Relaxed structures: SrTiO3

In SrTiO3, every Ti atom was replaced by Zr or Hf. Each began in the structure of SrTiO3, and the atoms and the lattice relaxed within its symmetry.

SrTiO3 (R3c), relaxed in PBEsol (VASP):
{"group": "R3c", "cell": {"a": 5.513, "c": 13.476}, "sites": [["O", "18b", 0.0003, 0.4747, 0.0441], ["Sr", "6a", 0, 0, 0.04], ["Ti", "6a", 0, 0, 0.2892]]}

SrZrO3 (R3c), relaxed in PBEsol (VASP):
{"group": "R3c", "cell": {"a": 5.815, "c": 14.121}, "sites": [["O", "18b", 0.002, 0.4318, 0.0437], ["Sr", "6a", 0, 0, 0.039], ["Zr", "6a", 0, 0, 0.2916]]}

SrHfO3 (R-3c), relaxed in PBEsol (VASP):
{"group": "R-3c", "cell": {"a": 5.769, "c": 14.018}, "sites": [["Hf", "6b", 0, 0, 0], ["O", "18e", 0, 0.4369, 0.75], ["Sr", "6a", 0, 0, 0.25]]}

SrHfO3 (R-3c), relaxed in MS-B86bl (VASP):
{"group": "R-3c", "cell": {"a": 5.82, "c": 14.195}, "sites": [["Hf", "6b", 0, 0, 0], ["O", "18e", 0, 0.4429, 0.75], ["Sr", "6a", 0, 0, 0.25]]}

SrZrO3 (R3c), held on the lattice of SrTiO3, relaxed in PBEsol (VASP):
{"group": "R3c", "cell": {"a": 5.513, "c": 13.476}, "sites": [["O", "18b", 0.0068, 0.4245, 0.0449], ["Sr", "6a", 0, 0, 0.0374], ["Zr", "6a", 0, 0, 0.2896]]}

SrZrO3 (R3c), held on the lattice of SrTiO3, relaxed in LDA (SIESTA):
{"group": "R3c", "cell": {"a": 5.465, "c": 13.344}, "sites": [["O", "18b", 0.0077, 0.4235, 0.045], ["Sr", "6a", 0, 0, 0.0376], ["Zr", "6a", 0, 0, 0.2891]]}
